Relaxed structures from a DFT study of S on As's site at the As core of the 90° Shockley partial in GaAs (F-43m)

They can include metastable forms and reference structures, such as a clean host or a free molecule. Learned potentials proposed many of the starting structures, and made any amorphous part.

The defect in the dipole's cell (As287Ga288S, charge +1), relaxed in r2SCAN:
576
Lattice="19.6274 -19.6999 0.0151 21.968 19.6999 -0.0305 0 0 16.0337" pbc="T T T"
As 20.433 -16.825 0.01
Ga 22.726 -15.997 0.01
As 15.681 -13.532 0.01
As 22.625 -13.54 0.007
Ga 18.005 -12.709 0.012
As 10.983 -10.25 0.022
As 17.971 -10.25 0.008
Ga 20.292 -9.434 0.006
As 20.327 -6.975 0.007
As 27.199 -6.993 0
Ga 22.643 -6.153 0.004
Ga 29.501 -6.216 0.03
Ga 8.597 -6.115 0.018
Ga 15.707 -6.138 0.001
As 36.196 -3.804 -0.01
As 8.503 -3.659 0.017
As 22.768 -3.692 0.002
Ga 3.808 -2.865 0.014
Ga 18.194 -2.867 0.001
Ga 25.084 -2.861 -0.004
As 18.536 -0.422 0.001
Ga 1.105 0.417 0.021
As 35.446 2.819 -0.002
As 21.142 2.871 -0.003
As 14.36 2.998 -0.009
Ga 16.641 3.749 0
Ga 23.47 3.71 -0.005
Ga 37.76 3.711 -0.014
As 30.602 6.107 0.032
As 16.711 6.186 0.006
As 23.582 6.164 -0.002
Ga 19.004 6.987 -0.001
Ga 25.91 6.978 0.003
Ga 32.94 6.962 0.001
As 12.131 9.408 -0.012
As 19.025 9.435 0.004
As 25.948 9.438 -0.001
Ga 14.421 10.206 0.017
Ga 21.322 10.263 -0.005
Ga 28.273 10.263 0.011
As 21.282 12.718 -0.008
As 28.247 12.726 -0.005
Ga 16.698 13.453 -0.011
Ga 23.585 13.544 -0.012
As 23.469 15.999 -0.022
As 3.445 -0.415 0.077
Ga 7.909 0.396 0.058
Ga 30.58 3.623 0.09
As 14.403 12.665 0.072
Ga 31.848 -2.995 0.245
Ga 13.89 0.615 0.269
As 32.441 -0.617 0.712
Ga 11.645 0.606 1.302
As 34.726 -0.613 1.748
Ga 12.181 -6.049 1.944
As 12.243 -3.567 1.852
As 28.789 -0.475 1.949
Ga 24.325 0.43 1.935
As 10.971 2.929 1.894
Ga 8.703 7.002 1.946
As 16.983 -16.814 2.011
Ga 19.291 -15.983 2.015
As 19.172 -13.532 2.012
As 26.045 -13.51 1.989
Ga 14.475 -12.742 2.016
Ga 21.479 -12.715 2.01
As 14.469 -10.26 2.009
As 21.442 -10.26 2.007
As 28.303 -10.264 1.99
Ga 30.611 -9.522 2.005
Ga 9.819 -9.386 2.03
Ga 16.805 -9.431 2.015
Ga 23.744 -9.435 2.007
As 30.602 -7.091 2.014
As 16.843 -6.963 2.019
As 23.772 -6.981 2.005
As 9.83 -6.896 2.017
Ga 19.18 -6.151 2.012
Ga 26.075 -6.176 2.004
As 5.022 -3.67 2.026
As 19.31 -3.691 2.017
As 26.184 -3.719 1.991
Ga 35.107 -3.028 2.023
Ga 21.646 -2.857 2.003
Ga 28.488 -2.93 2.011
Ga 14.688 -2.809 1.979
As 21.974 -0.409 1.985
Ga 17.502 0.411 2.032
Ga 39.272 0.435 1.971
As 4.238 2.87 1.999
As 17.717 2.869 2.005
As 24.636 2.875 1.988
Ga 34.16 3.574 2.006
Ga 6.493 3.749 1.96
Ga 20.019 3.698 2.004
Ga 27.005 3.673 1.999
Ga 13.213 3.816 1.968
As 27.088 6.141 2.001
As 34.104 6.074 1.994
As 13.27 6.237 2.001
As 20.128 6.153 2.004
Ga 29.436 6.947 2.042
Ga 15.571 6.987 2.006
Ga 22.435 6.987 2.003
As 15.576 9.429 2.02
As 22.472 9.445 2.002
As 29.464 9.433 2.015
Ga 17.87 10.236 2.007
Ga 24.787 10.272 2.002
As 17.831 12.686 2.009
As 24.76 12.733 1.996
Ga 20.117 13.525 1.995
Ga 27.08 13.57 2.002
As 19.985 15.978 1.975
Ga 22.273 16.817 1.975
As 21.953 19.274 1.984
Ga 32.88 -6.314 2.126
Ga 7.345 -2.792 2.064
As 15.213 -0.399 2.06
Ga 4.647 0.422 2.065
As 31.712 2.765 2.135
As 32.863 -3.883 2.236
As 7.03 -0.34 2.202
Ga 31.026 0.395 2.455
As 11.756 -0.362 3.632
Ga 11.193 -2.751 3.913
As 38.077 -0.428 3.914
Ga 27.645 0.408 3.907
Ga 35.703 0.425 3.89
Ga 9.858 3.795 3.924
As 9.845 6.228 3.942
As 20.44 -16.824 4.018
Ga 22.733 -15.996 4.021
As 15.679 -13.54 4.015
As 22.619 -13.546 4.014
Ga 18.004 -12.716 4.015
Ga 24.91 -12.726 4.008
As 10.984 -10.261 4.026
As 17.975 -10.258 4.013
As 24.864 -10.279 4.008
Ga 27.158 -9.485 4
Ga 13.308 -9.385 4.005
Ga 20.294 -9.44 4.011
As 20.331 -6.982 4.01
As 27.156 -7.05 4.007
As 13.327 -6.897 3.983
Ga 29.461 -6.341 4.017
Ga 22.643 -6.154 4.007
Ga 15.684 -6.108 4.021
Ga 8.675 -6 4.028
As 29.462 -3.925 4.002
As 36.237 -3.77 4.038
As 22.772 -3.698 4.001
As 15.783 -3.642 4.031
As 8.699 -3.493 4.032
Ga 3.779 -2.878 4.016
Ga 25.086 -2.875 3.995
Ga 18.166 -2.847 4.019
As 3.44 -0.423 4.017
As 25.35 -0.422 3.974
Ga 1.125 0.422 3.994
Ga 14.055 0.394 4.047
Ga 20.874 0.422 4.024
As 28.15 2.829 4.024
As 14.286 2.868 3.956
As 21.155 2.873 4.004
As 35.419 2.863 3.997
As 7.574 2.995 3.989
Ga 16.578 3.685 4
Ga 23.484 3.705 3.997
Ga 37.76 3.704 3.978
As 16.678 6.142 4.009
As 23.596 6.166 4.002
Ga 32.943 6.947 4.008
Ga 12.135 7.009 4.004
Ga 18.979 6.96 4.006
Ga 25.925 6.99 4.003
As 12.128 9.438 4.011
As 19.009 9.413 4.007
As 25.97 9.459 4.002
Ga 14.435 10.188 4.039
Ga 21.307 10.251 4.004
Ga 28.302 10.302 4.011
As 21.269 12.707 3.999
As 28.307 12.786 4
Ga 16.688 13.479 4.021
Ga 23.571 13.533 3.996
As 23.446 15.987 3.983
Ga 18.851 16.821 3.981
As 18.526 -0.404 4.076
Ga 30.57 3.61 4.131
As 30.599 6.095 4.072
As 14.423 12.62 4.082
Ga 31.664 -3.043 4.25
Ga 8.069 0.605 4.289
As 31.157 -0.64 4.771
Ga 10.308 0.595 5.327
As 28.855 -0.622 5.763
As 34.778 -0.478 5.929
Ga 39.254 0.424 5.929
As 10.94 2.919 5.905
As 16.961 -16.822 6.017
Ga 19.276 -15.995 6.021
As 19.163 -13.54 6.022
As 26.043 -13.508 6.025
Ga 14.513 -12.698 6.019
Ga 21.472 -12.724 6.021
As 21.432 -10.268 6.019
As 28.307 -10.266 6.003
As 14.488 -10.232 6.006
Ga 30.606 -9.492 6.03
Ga 9.819 -9.392 6.03
Ga 16.821 -9.421 6.016
Ga 23.733 -9.446 6.011
As 30.602 -7.06 6.04
As 16.859 -6.962 6.01
As 23.756 -6.995 6.014
As 9.83 -6.902 6.029
Ga 19.192 -6.15 6.013
Ga 26.058 -6.206 6.012
Ga 12.177 -6.051 6.008
As 26.132 -3.759 6.013
As 4.992 -3.699 6.015
As 19.326 -3.695 6.009
As 12.23 -3.564 6.005
Ga 28.426 -3.025 5.986
Ga 21.664 -2.864 6.01
Ga 35.078 -2.94 6.022
Ga 7.303 -2.812 6.014
As 21.992 -0.417 6.018
Ga 24.308 0.439 5.999
As 4.233 2.875 6.013
As 17.694 2.868 6.011
As 24.621 2.883 6.009
Ga 13.231 3.707 5.97
Ga 20.011 3.688 6.005
Ga 26.975 3.7 6.002
Ga 34.237 3.697 6.039
Ga 6.499 3.751 6.019
As 20.121 6.147 6.009
As 13.256 6.158 5.991
As 27.078 6.16 6.014
As 34.157 6.157 6.012
Ga 8.708 6.994 5.963
Ga 15.552 6.954 6.018
Ga 22.432 6.977 6.005
Ga 29.422 6.971 6.049
As 15.573 9.399 6.039
As 22.467 9.436 6.007
As 29.459 9.448 6.023
Ga 17.867 10.217 6.012
Ga 24.782 10.259 6.005
As 17.839 12.664 6.011
As 24.749 12.717 5.999
Ga 20.117 13.529 6.002
Ga 27.066 13.548 5.997
As 20.003 15.987 5.99
Ga 22.287 16.826 5.99
As 21.974 19.285 5.964
Ga 32.894 -6.295 6.093
Ga 14.643 -2.78 6.057
As 6.748 -0.403 6.095
Ga 4.468 0.412 6.055
Ga 17.326 0.421 6.072
As 32.869 -3.86 6.179
As 14.933 -0.33 6.197
As 31.91 2.827 6.154
Ga 32.555 0.45 6.455
As 10.198 -0.389 7.637
Ga 10.815 -2.776 7.913
As 25.512 -0.42 7.941
Ga 27.899 0.421 7.898
Ga 35.937 0.399 7.879
Ga 9.873 3.765 7.925
As 20.431 -16.826 8.027
Ga 22.724 -15.998 8.027
As 15.683 -13.529 8.028
As 22.624 -13.541 8.024
Ga 18.006 -12.707 8.029
Ga 24.906 -12.683 8.017
As 10.983 -10.251 8.039
As 17.972 -10.248 8.025
As 24.878 -10.239 8.017
Ga 13.317 -9.413 8.015
Ga 20.293 -9.433 8.023
Ga 27.181 -9.444 8.005
As 20.328 -6.974 8.024
As 27.2 -6.994 8.017
As 13.358 -6.941 7.991
Ga 22.644 -6.152 8.02
Ga 29.5 -6.206 8.032
Ga 8.596 -6.115 8.034
Ga 15.707 -6.138 8.017
As 36.23 -3.797 8.004
As 8.502 -3.659 8.033
As 15.836 -3.682 8.011
As 22.775 -3.692 8.021
As 29.564 -3.748 8.032
Ga 3.805 -2.866 8.033
Ga 18.195 -2.866 8.016
Ga 25.094 -2.862 8.015
As 18.537 -0.422 8.017
As 38.227 -0.435 7.965
Ga 1.105 0.416 8.039
Ga 20.856 0.423 8.001
As 35.447 2.83 8.021
As 7.629 2.876 7.999
As 21.142 2.872 8.012
As 28.186 2.858 7.984
As 14.36 2.999 8.008
Ga 23.47 3.709 8.01
Ga 37.761 3.716 8.005
Ga 16.64 3.751 8.018
As 9.84 6.2 7.962
As 16.709 6.189 8.025
As 23.582 6.164 8.014
Ga 12.137 6.971 7.992
Ga 19.003 6.989 8.016
Ga 25.91 6.978 8.018
Ga 32.941 6.961 8.018
As 12.132 9.404 8.002
As 19.022 9.437 8.02
As 25.947 9.438 8.015
Ga 14.426 10.198 8.043
Ga 21.319 10.265 8.012
Ga 28.273 10.262 8.027
As 21.279 12.721 8.008
As 28.246 12.726 8.01
Ga 16.688 13.461 8.007
Ga 23.583 13.545 8.005
As 23.464 15.999 7.999
Ga 18.85 16.802 7.997
As 3.444 -0.416 8.095
Ga 7.907 0.395 8.075
Ga 30.585 3.618 8.105
As 30.604 6.103 8.05
As 14.404 12.641 8.083
Ga 31.866 -3.01 8.242
Ga 13.889 0.616 8.286
As 32.434 -0.627 8.736
Ga 11.645 0.606 9.319
As 34.725 -0.612 9.753
As 12.243 -3.567 9.868
As 10.97 2.929 9.912
As 16.983 -16.815 10.029
Ga 19.291 -15.983 10.033
As 19.173 -13.532 10.03
As 26.045 -13.509 10.005
Ga 14.475 -12.742 10.033
Ga 21.48 -12.715 10.027
As 14.469 -10.26 10.027
As 21.442 -10.26 10.025
As 28.304 -10.264 10.005
Ga 30.612 -9.521 10.015
Ga 9.819 -9.386 10.047
Ga 16.805 -9.431 10.032
Ga 23.744 -9.435 10.024
As 30.603 -7.09 10.019
As 16.843 -6.963 10.036
As 23.771 -6.981 10.023
As 9.83 -6.895 10.033
Ga 19.18 -6.151 10.029
Ga 26.074 -6.175 10.017
Ga 12.181 -6.049 9.96
As 5.022 -3.67 10.044
As 19.31 -3.69 10.033
As 26.182 -3.717 10.024
Ga 35.115 -3.025 10.017
Ga 21.646 -2.856 10.018
Ga 28.486 -2.929 10.036
Ga 14.688 -2.809 9.995
As 28.794 -0.473 9.969
As 21.976 -0.408 10.001
Ga 17.502 0.411 10.048
Ga 24.328 0.429 9.95
Ga 39.273 0.434 9.987
As 4.238 2.87 10.016
As 17.717 2.869 10.021
As 24.636 2.875 10.004
Ga 34.159 3.574 10.029
Ga 6.493 3.749 9.977
Ga 20.019 3.698 10.02
Ga 27.005 3.674 10.014
Ga 13.212 3.816 9.986
As 27.088 6.142 10.017
As 34.103 6.073 10.013
As 13.27 6.236 10.018
As 20.128 6.153 10.019
Ga 8.703 7.003 9.961
Ga 15.572 6.985 10.03
Ga 22.435 6.987 10.019
As 15.578 9.426 10.047
As 22.472 9.445 10.018
As 29.464 9.434 10.031
Ga 17.871 10.236 10.026
Ga 24.787 10.272 10.018
As 17.833 12.686 10.022
As 24.76 12.733 10.012
Ga 20.118 13.525 10.015
Ga 27.08 13.57 10.018
As 19.987 15.978 10.011
Ga 22.274 16.817 10.004
As 21.954 19.273 10.003
Ga 32.883 -6.314 10.124
Ga 7.345 -2.792 10.081
As 15.213 -0.399 10.077
Ga 4.647 0.422 10.082
Ga 29.435 6.948 10.057
As 7.03 -0.34 10.22
As 31.71 2.764 10.161
As 32.872 -3.879 10.271
Ga 31.038 0.389 10.463
As 11.757 -0.362 11.649
Ga 11.194 -2.751 11.93
As 38.072 -0.428 11.931
Ga 27.647 0.411 11.921
Ga 35.693 0.409 11.89
Ga 9.859 3.797 11.941
As 20.442 -16.823 12.035
Ga 22.735 -15.995 12.038
As 15.678 -13.543 12.032
As 22.62 -13.545 12.032
Ga 18.003 -12.718 12.031
Ga 24.912 -12.725 12.024
As 10.983 -10.26 12.043
As 17.973 -10.259 12.03
As 24.866 -10.278 12.025
Ga 27.161 -9.485 12.014
Ga 13.307 -9.385 12.022
Ga 20.293 -9.441 12.028
As 20.33 -6.983 12.027
As 27.155 -7.049 12.023
As 13.326 -6.897 12
Ga 29.46 -6.349 12.016
Ga 22.642 -6.154 12.024
Ga 15.684 -6.108 12.038
Ga 8.675 -6 12.044
As 29.477 -3.933 12.036
As 22.763 -3.698 12.02
As 15.782 -3.642 12.047
As 8.7 -3.493 12.048
Ga 3.783 -2.877 12.036
Ga 25.074 -2.872 12.015
Ga 18.164 -2.848 12.034
As 3.442 -0.422 12.035
As 25.35 -0.42 11.992
Ga 1.127 0.422 12.011
Ga 20.873 0.422 12.039
As 28.145 2.832 12.042
As 14.286 2.868 11.973
As 21.155 2.873 12.02
As 35.418 2.851 12.018
As 7.575 2.996 12.006
Ga 16.58 3.681 12.019
Ga 23.484 3.705 12.012
Ga 37.758 3.7 11.996
As 16.681 6.138 12.029
As 9.847 6.23 11.959
As 23.596 6.166 12.017
Ga 32.942 6.948 12.025
Ga 12.136 7.009 12.02
Ga 18.981 6.957 12.023
Ga 25.925 6.99 12.018
As 12.128 9.441 12.025
As 19.013 9.411 12.024
As 25.97 9.459 12.018
Ga 21.31 10.248 12.022
Ga 28.302 10.303 12.027
As 21.272 12.705 12.017
As 28.307 12.786 12.016
Ga 16.701 13.473 12.037
Ga 23.575 13.533 12.014
As 23.451 15.986 12.005
Ga 18.836 16.823 12.012
As 36.207 -3.776 12.057
As 18.526 -0.405 12.092
Ga 14.055 0.393 12.064
Ga 30.561 3.618 12.145
As 30.597 6.101 12.09
Ga 14.433 10.19 12.063
As 14.427 12.637 12.09
Ga 31.676 -3.031 12.247
Ga 8.07 0.606 12.305
As 31.165 -0.648 12.808
Ga 10.309 0.595 13.344
As 28.852 -0.624 13.782
As 34.75 -0.487 13.938
Ga 39.253 0.424 13.943
As 10.941 2.92 13.922
As 16.963 -16.823 14.033
Ga 19.278 -15.995 14.037
As 19.163 -13.54 14.039
As 26.048 -13.502 14.042
Ga 14.513 -12.699 14.036
Ga 21.472 -12.724 14.037
As 21.432 -10.268 14.035
As 28.316 -10.253 14.019
As 14.487 -10.233 14.023
Ga 30.62 -9.485 14.046
Ga 9.819 -9.391 14.047
Ga 16.82 -9.422 14.032
Ga 23.734 -9.447 14.027
As 16.857 -6.963 14.027
As 23.755 -6.996 14.03
As 9.83 -6.901 14.046
Ga 19.19 -6.151 14.03
Ga 26.057 -6.207 14.028
Ga 12.177 -6.051 14.025
As 26.123 -3.76 14.028
As 4.997 -3.699 14.032
As 19.321 -3.696 14.026
As 12.231 -3.564 14.022
Ga 28.412 -3.02 13.994
Ga 21.655 -2.863 14.027
Ga 35.067 -2.937 14.045
Ga 7.306 -2.812 14.031
As 21.989 -0.416 14.035
Ga 24.304 0.442 14.014
As 4.237 2.878 14.03
As 17.696 2.865 14.029
As 24.619 2.885 14.026
Ga 13.232 3.706 13.987
Ga 20.012 3.686 14.021
Ga 26.971 3.703 14.019
Ga 6.502 3.756 14.035
As 20.123 6.146 14.026
As 13.257 6.158 14.008
As 27.077 6.162 14.031
As 34.156 6.156 14.028
Ga 8.714 7.002 13.98
Ga 15.553 6.952 14.035
Ga 22.434 6.976 14.022
As 22.47 9.434 14.024
As 29.458 9.451 14.04
Ga 17.872 10.212 14.029
Ga 24.785 10.258 14.022
As 17.845 12.661 14.028
As 24.751 12.716 14.016
Ga 20.123 13.526 14.019
Ga 27.068 13.547 14.014
As 20 15.984 14.007
Ga 22.286 16.828 14.007
As 21.973 19.286 13.981
As 30.599 -7.036 14.054
Ga 32.898 -6.323 14.106
Ga 14.643 -2.781 14.073
As 6.75 -0.402 14.111
Ga 4.471 0.414 14.072
Ga 17.326 0.419 14.089
Ga 34.238 3.697 14.054
Ga 29.42 6.975 14.067
As 15.575 9.4 14.056
S 32.856 -3.852 14.19
As 14.934 -0.331 14.214
As 31.905 2.838 14.168
Ga 32.544 0.469 14.479
As 10.199 -0.389 15.654
Ga 10.816 -2.775 15.93
Ga 27.89 0.421 15.92
Ga 35.929 0.383 15.898
Ga 9.874 3.766 15.942
Ga 24.908 -12.682 16.034
As 24.88 -10.238 16.033
Ga 13.317 -9.413 16.032
Ga 27.183 -9.444 16.024
As 13.357 -6.941 16.008
As 29.57 -3.756 16.022
As 15.835 -3.683 16.029
As 25.504 -0.42 15.956
As 38.223 -0.434 15.979
Ga 20.855 0.423 16.018
As 7.63 2.877 16.016
As 28.182 2.858 16
As 9.841 6.202 15.979
Ga 12.138 6.971 16.009
Ga 18.832 16.804 16
